Relaxed structures: I41/amd TbVO4(100) on Fm-3m GeTe(111)

2 cells of TbVO4(100) on 6 of GeTe(111), with [010] along [1-21]; the film is strained by +2.1% and +0.2% in the plane and −0.3% along its normal. The learned potential PET-MAD placed the film on the substrate, for up to three pairs of terminations. DFT then relaxed up to 6 Å on each side of the interface, with the rest of the substrate held and the rest of the film rigid, and the same atoms of each slab alone.

The interface (42 Ge, 96 O, 24 Tb, 42 Te and 24 V atoms), relaxed in r2SCAN+rVV10:
228
Lattice="0 7.2808 0 -12.6107 0 0 0 0 60.48" pbc="T T F"
Ge -10.495 6.057 7.469
Ge -6.291 6.057 7.469
Ge -2.088 6.057 7.469
Te -12.596 4.823 8.84
Te -8.393 4.823 8.84
Te -4.189 4.823 8.84
Te -10.505 1.146 8.859
Te -6.301 1.146 8.859
Te -2.098 1.146 8.859
Ge -12.603 0.042 10.393
Ge -8.399 0.042 10.393
Ge -4.196 0.042 10.393
Ge -10.504 3.708 10.911
Ge -6.301 3.708 10.911
Ge -2.097 3.708 10.911
Te -12.607 2.41 12.376
Te -8.403 2.41 12.376
Te -4.2 2.41 12.376
Te -10.508 6.015 12.461
Te -6.304 6.015 12.461
Te -2.101 6.015 12.461
Ge -10.509 1.214 14.143
Ge -6.305 1.214 14.143
Ge -2.102 1.214 14.143
Ge -8.407 4.854 14.143
Ge -4.204 4.854 14.143
Ge 0 4.854 14.143
Te -8.407 0 15.859
Te -4.204 0 15.859
Te 0 0 15.859
Te -10.509 3.64 15.859
Te -6.305 3.64 15.859
Te -2.102 3.64 15.859
Ge -8.407 2.427 17.575
Ge -4.204 2.427 17.575
Ge 0 2.427 17.575
Ge -10.509 6.067 17.575
Ge -6.305 6.067 17.575
Ge -2.102 6.067 17.575
Te -10.509 1.214 19.291
Te -6.305 1.214 19.291
Te -2.102 1.214 19.291
Te -8.407 4.854 19.291
Te -4.204 4.854 19.291
Te 0 4.854 19.291
Ge -8.407 0 21.008
Ge -4.204 0 21.008
Ge 0 0 21.008
Ge -10.509 3.64 21.008
Ge -6.305 3.64 21.008
Ge -2.102 3.64 21.008
Te -8.407 2.427 22.724
Te -4.204 2.427 22.724
Te 0 2.427 22.724
Te -10.509 6.067 22.724
Te -6.305 6.067 22.724
Te -2.102 6.067 22.724
Ge -10.509 1.214 24.44
Ge -6.305 1.214 24.44
Ge -2.102 1.214 24.44
Ge -8.407 4.854 24.44
Ge -4.204 4.854 24.44
Ge 0 4.854 24.44
Te -10.478 3.671 26.127
Te -6.322 3.655 26.123
Te -2.128 3.67 26.122
Te -12.6 0.039 26.165
Te -8.397 0.036 26.171
Te -4.245 0.034 26.16
Ge -10.585 5.998 27.646
Ge -6.271 6.02 27.595
Ge -1.966 6.001 27.7
Ge -8.392 2.324 28.121
Ge -4.174 2.33 28.086
Ge -12.595 2.433 28.159
Te -0.006 5.036 29.484
Te -4.283 4.894 29.643
Te -6.287 1.141 29.653
Te -10.514 1.213 29.682
Te -2.078 1.265 29.665
Te -8.325 4.779 29.814
Ge -2.128 3.709 30.873
Ge -6.205 3.477 30.959
Ge -10.438 3.531 31.051
O -9.512 2.73 32.711
O -3.251 2.736 32.773
O -8.869 6.338 32.779
O -2.558 6.309 32.753
O -11.168 0.396 33.88
O -4.838 0.408 33.88
O -4.867 5.049 33.926
V -3.725 6.358 33.944
O -7.3 1.417 33.982
O -1.018 1.372 33.966
V -8.421 2.72 34.03
Tb -5.262 2.735 34.043
V -2.137 2.687 34.038
O -1.021 4.005 33.989
O -11.143 5.024 33.953
V -10.032 6.364 33.97
Tb -11.584 2.698 34.085
O -7.366 4.06 34.09
Tb -0.612 6.338 34.065
Tb -6.91 6.38 34.072
O -9.566 2.664 35.322
O -8.966 6.407 35.333
O -2.659 6.365 35.314
O -3.246 2.69 35.352
O -12.093 2.708 36.263
O -5.787 2.711 36.261
O -6.414 6.369 36.259
O -0.112 6.358 36.256
O -10.53 0.397 37.576
O -4.218 0.396 37.575
O -7.983 1.389 37.566
O -1.676 1.386 37.574
Tb -10.05 2.71 37.57
V -6.905 2.713 37.564
Tb -3.755 2.711 37.577
V -0.604 2.711 37.572
O -7.986 4.036 37.555
O -1.678 4.036 37.566
O -10.527 5.026 37.56
O -4.221 5.028 37.561
V -11.603 6.352 37.566
Tb -8.458 6.354 37.56
V -5.296 6.354 37.568
Tb -2.155 6.352 37.554
O -12.112 2.711 38.877
O -5.807 2.711 38.877
O -6.395 6.348 38.876
O -0.089 6.348 38.876
O -9.554 2.713 39.8
O -3.248 2.713 39.8
O -8.953 6.346 39.798
O -2.647 6.346 39.798
O -11.129 0.4 41.11
O -4.824 0.4 41.11
O -7.381 1.375 41.11
O -1.076 1.375 41.11
Tb -11.605 2.708 41.113
V -8.45 2.711 41.112
Tb -5.3 2.708 41.113
V -2.144 2.711 41.112
O -7.376 4.043 41.115
O -1.071 4.043 41.115
O -11.127 5.016 41.115
O -4.822 5.016 41.115
V -10.056 6.348 41.112
Tb -6.9 6.349 41.114
V -3.751 6.348 41.112
Tb -0.595 6.349 41.114
O -9.547 2.708 42.428
O -3.242 2.708 42.428
O -8.96 6.351 42.429
O -2.654 6.351 42.429
O -12.105 2.706 43.35
O -5.8 2.706 43.35
O -6.401 6.353 43.352
O -0.096 6.353 43.352
O -10.529 0.403 44.668
O -4.223 0.403 44.668
O -7.975 1.375 44.667
O -1.669 1.375 44.667
Tb -10.053 2.709 44.666
V -6.903 2.708 44.664
Tb -3.748 2.709 44.666
V -0.598 2.708 44.664
O -7.977 4.041 44.662
O -1.671 4.041 44.662
O -10.534 5.015 44.662
O -4.229 5.015 44.662
Tb -8.453 6.348 44.665
Tb -2.147 6.348 44.665
V -11.602 6.351 44.664
V -5.297 6.351 44.664
O -12.112 2.711 45.981
O -5.807 2.711 45.981
O -6.395 6.348 45.98
O -0.089 6.348 45.98
O -9.554 2.713 46.904
O -3.248 2.713 46.904
O -8.953 6.346 46.902
O -2.647 6.346 46.902
O -11.136 0.391 48.198
O -4.831 0.391 48.198
O -7.372 1.384 48.195
O -1.066 1.384 48.195
Tb -11.61 2.71 48.22
V -8.445 2.709 48.204
Tb -5.305 2.71 48.22
V -2.14 2.709 48.204
O -7.37 4.033 48.203
O -1.065 4.033 48.203
O -11.133 5.024 48.201
O -4.827 5.024 48.201
V -10.06 6.348 48.204
V -3.754 6.348 48.204
Tb -6.893 6.351 48.22
Tb -0.588 6.351 48.22
O -9.57 2.704 49.505
O -3.265 2.704 49.505
O -8.935 6.351 49.505
O -2.63 6.351 49.505
O -12.119 2.702 50.431
O -5.814 2.702 50.431
O -6.384 6.35 50.431
O -0.079 6.35 50.431
Tb -10.099 2.704 51.67
Tb -3.794 2.704 51.67
Tb -8.405 6.347 51.669
Tb -2.1 6.347 51.669
V -6.896 2.706 51.801
V -0.59 2.706 51.801
V -11.607 6.347 51.802
V -5.302 6.347 51.802
O -10.477 0.382 51.857
O -4.171 0.382 51.857
O -8.025 1.389 51.853
O -1.72 1.389 51.853
O -8.026 4.022 51.851
O -1.721 4.022 51.851
O -10.479 5.029 51.851
O -4.173 5.029 51.851
O -12.034 2.709 52.984
O -5.729 2.709 52.984
O -6.47 6.345 52.983
O -0.165 6.345 52.983

The strained slab of I41/amd TbVO4(100) alone (96 O, 24 Tb and 24 V atoms), relaxed in r2SCAN+rVV10:
144
Lattice="0 7.2808 0 -12.6107 0 0 0 0 33.6" pbc="T T F"
O -9.608 2.692 6.681
O -3.303 2.691 6.681
O -8.884 6.332 6.681
O -2.578 6.333 6.681
O -11.171 0.37 7.827
O -4.865 0.37 7.826
O -7.322 1.373 7.827
O -1.017 1.373 7.827
O -7.322 4.011 7.826
O -1.016 4.01 7.827
O -11.17 5.014 7.826
O -4.865 5.013 7.826
V -8.451 2.692 7.872
V -2.146 2.692 7.872
V -10.041 6.332 7.872
V -3.736 6.332 7.872
Tb -11.559 2.692 7.993
Tb -5.253 2.692 7.993
Tb -6.934 6.332 7.993
Tb -0.628 6.332 7.993
O -9.526 2.692 9.241
O -3.221 2.692 9.241
O -8.966 6.332 9.241
O -2.661 6.332 9.241
O -12.081 2.692 10.178
O -5.776 2.693 10.178
O -6.412 6.334 10.177
O -0.107 6.334 10.177
O -10.521 0.378 11.484
O -4.215 0.378 11.484
O -7.973 1.368 11.485
O -1.667 1.368 11.485
Tb -10.04 2.693 11.466
V -6.899 2.693 11.48
Tb -3.735 2.693 11.466
V -0.594 2.693 11.48
O -7.973 4.018 11.482
O -1.668 4.019 11.482
O -10.521 5.008 11.483
O -4.215 5.008 11.483
V -11.595 6.333 11.48
Tb -8.453 6.333 11.465
V -5.289 6.334 11.48
Tb -2.148 6.333 11.465
O -12.106 2.696 12.787
O -5.801 2.696 12.787
O -6.389 6.333 12.786
O -0.083 6.333 12.786
O -9.547 2.697 13.71
O -3.242 2.697 13.71
O -8.947 6.331 13.709
O -2.641 6.331 13.709
O -11.123 0.385 15.02
O -4.818 0.385 15.02
O -7.375 1.359 15.02
O -1.07 1.359 15.02
Tb -11.599 2.693 15.023
V -8.444 2.695 15.023
Tb -5.294 2.693 15.023
V -2.138 2.695 15.023
O -7.37 4.027 15.026
O -1.065 4.027 15.026
O -11.121 5 15.025
O -4.816 5 15.025
V -10.05 6.333 15.022
Tb -6.894 6.334 15.024
V -3.744 6.333 15.022
Tb -0.589 6.334 15.024
O -9.541 2.692 16.338
O -3.236 2.692 16.338
O -8.954 6.336 16.339
O -2.648 6.336 16.339
O -12.099 2.69 17.261
O -5.794 2.69 17.261
O -6.395 6.338 17.262
O -0.089 6.338 17.262
O -10.523 0.387 18.578
O -4.217 0.387 18.578
O -7.969 1.36 18.578
O -1.663 1.36 18.578
Tb -10.047 2.694 18.576
V -6.897 2.692 18.574
Tb -3.742 2.694 18.576
V -0.592 2.692 18.574
O -7.97 4.025 18.572
O -1.665 4.025 18.572
O -10.528 5 18.572
O -4.223 5 18.572
V -11.596 6.336 18.575
Tb -8.446 6.333 18.575
V -5.291 6.336 18.575
Tb -2.141 6.333 18.575
O -12.106 2.696 19.891
O -5.801 2.696 19.891
O -6.389 6.333 19.89
O -0.083 6.333 19.89
O -9.547 2.697 20.814
O -3.242 2.697 20.814
O -8.947 6.331 20.813
O -2.641 6.331 20.813
O -11.13 0.375 22.108
O -4.825 0.375 22.108
O -7.365 1.369 22.106
O -1.06 1.369 22.106
Tb -11.604 2.695 22.131
V -8.439 2.694 22.114
Tb -5.299 2.695 22.131
V -2.134 2.694 22.114
O -7.364 4.018 22.113
O -1.059 4.018 22.113
O -11.127 5.009 22.111
O -4.821 5.009 22.111
V -10.053 6.333 22.114
Tb -6.887 6.335 22.13
V -3.748 6.333 22.114
Tb -0.582 6.335 22.13
O -9.564 2.689 23.415
O -3.259 2.689 23.415
O -8.929 6.336 23.415
O -2.624 6.336 23.415
O -12.113 2.687 24.341
O -5.808 2.687 24.341
O -6.378 6.335 24.341
O -0.073 6.335 24.341
Tb -10.093 2.689 25.581
Tb -3.788 2.689 25.581
Tb -8.399 6.331 25.579
Tb -2.094 6.331 25.579
V -6.89 2.691 25.712
V -0.584 2.691 25.712
V -11.601 6.332 25.713
V -5.296 6.332 25.713
O -10.47 0.366 25.767
O -4.165 0.366 25.767
O -8.019 1.374 25.764
O -1.713 1.374 25.764
O -8.02 4.007 25.762
O -1.715 4.007 25.762
O -10.473 5.014 25.762
O -4.167 5.014 25.762
O -12.028 2.694 26.894
O -5.723 2.694 26.894
O -6.464 6.33 26.893
O -0.159 6.33 26.893
